Relaxed surfaces of LaAgFe2O6 (R32)

Miller indices refer to the conventional cell with roughly a = 5.4 Å, c = 13.0 Å. A slab's termination, or an adsorbate's site, needn't be the most stable one. Unless it was free, the lattice is the bulk crystal's, which may come from another functional.

A (01-15) slab (5 Ag, 10 Fe, 5 La and 30 O atoms, net moment 39.8 μB), relaxed in r2SCAN with the first 17 atoms held:
50
Lattice="5.382 0 0 2.691 8.9193 0 0 0 27.0047" pbc="T T F"
O 3.918 5.881 11.356
Fe 2.691 7.275 11.828
O 6.829 8.643 12.314
Ag 2.691 4.03 12.4
O 5.619 4.03 12.4
O 4.138 8.337 12.487
Fe 2.691 0.786 12.973
O 3.918 2.18 13.445
O 2.488 6.46 13.546
La 5.382 6.46 13.546
O 1.227 1.822 13.647
Fe 5.382 3.216 14.119
O 4.138 4.584 14.604
Ag 2.691 8.89 14.691
O 5.619 8.89 14.691
O 1.447 4.277 14.777
Fe 2.691 5.645 15.263
O 2.339 7.568 7.624
Ag 5.205 3.269 7.901
O 2.91 3.404 8.005
Fe 5.304 0.057 8.542
O 1.012 1.476 8.765
O 3.81 0.943 9.005
O 5.181 5.536 9.02
La 2.656 5.647 9.035
Fe 2.63 2.421 9.449
Ag 5.402 8.034 9.956
O 1.422 3.767 10.102
O 3.034 8.084 10.08
O 4.127 3.453 10.301
Fe 5.344 4.823 10.65
O 6.615 6.266 11.101
O 2.45 1.545 11.159
La 5.388 1.635 11.309
O 3.918 7.054 15.721
La 2.659 2.358 15.802
O 5.164 2.388 15.757
O 6.684 6.667 15.943
Fe 5.39 8.065 16.492
O 2.99 4.861 16.964
O 1.393 0.56 17.103
O 4.203 0.22 17.202
Ag 5.42 4.94 17.428
Fe 5.344 1.657 17.493
O 1.156 3.02 17.986
La 2.739 7.143 18.003
O 5.208 7.166 18.032
O 3.908 2.593 18.184
Fe 2.698 3.916 18.559
O 2.51 5.359 19.504

A (02-21) slab (5 Ag, 10 Fe, 5 La and 30 O atoms, net moment 39.8 μB), relaxed in r2SCAN with the first 19 atoms held:
50
Lattice="5.382 0 0 -2.691 8.9019 0 0 0 26.9114" pbc="T T F"
La 0 8.088 11.262
O 2.488 8.088 11.262
O 4.138 3.607 11.435
Fe 2.691 2.423 11.836
O 1.227 1.244 12.207
O 0.237 5.66 12.409
Ag 2.691 5.66 12.409
O 3.918 1.173 12.612
Fe 2.691 8.896 12.983
O -1.244 7.712 13.384
La 0 3.231 13.557
O 2.488 3.231 13.557
O 1.447 7.651 13.73
Fe 0 6.468 14.131
O -1.464 5.289 14.502
O 0.237 0.802 14.704
Ag 2.691 0.802 14.704
O 1.227 5.217 14.906
Fe 2.691 4.038 15.278
O 2.332 2.198 7.628
Ag -0.146 6.495 7.94
O 2.983 6.328 8.002
Fe 2.633 0.781 8.534
O 1.092 8.33 8.724
La 2.698 4.109 9.02
O -0.17 4.092 9.066
O -1.504 8.718 9.117
Fe 2.639 7.295 9.457
Ag 0.046 1.726 9.901
O 1.317 6.055 9.984
O 3.035 1.623 10.107
O -1.337 6.1 10.385
Fe -0.008 4.853 10.681
O 1.45 3.64 11.083
O 4.04 2.768 15.684
O -0.214 7.306 15.77
La 2.668 7.289 15.83
O 1.442 2.863 15.987
Fe 0.047 1.628 16.504
O 2.995 4.827 16.966
O 4.071 0.287 17.075
O 1.497 0.486 17.292
Ag 0.09 4.763 17.437
Fe -0.008 8.021 17.516
La 2.79 2.52 18.02
O -0.133 2.552 18.036
O 1.26 6.714 17.962
O -1.349 7.002 18.264
Fe 2.748 5.746 18.588
O 2.564 4.298 19.526
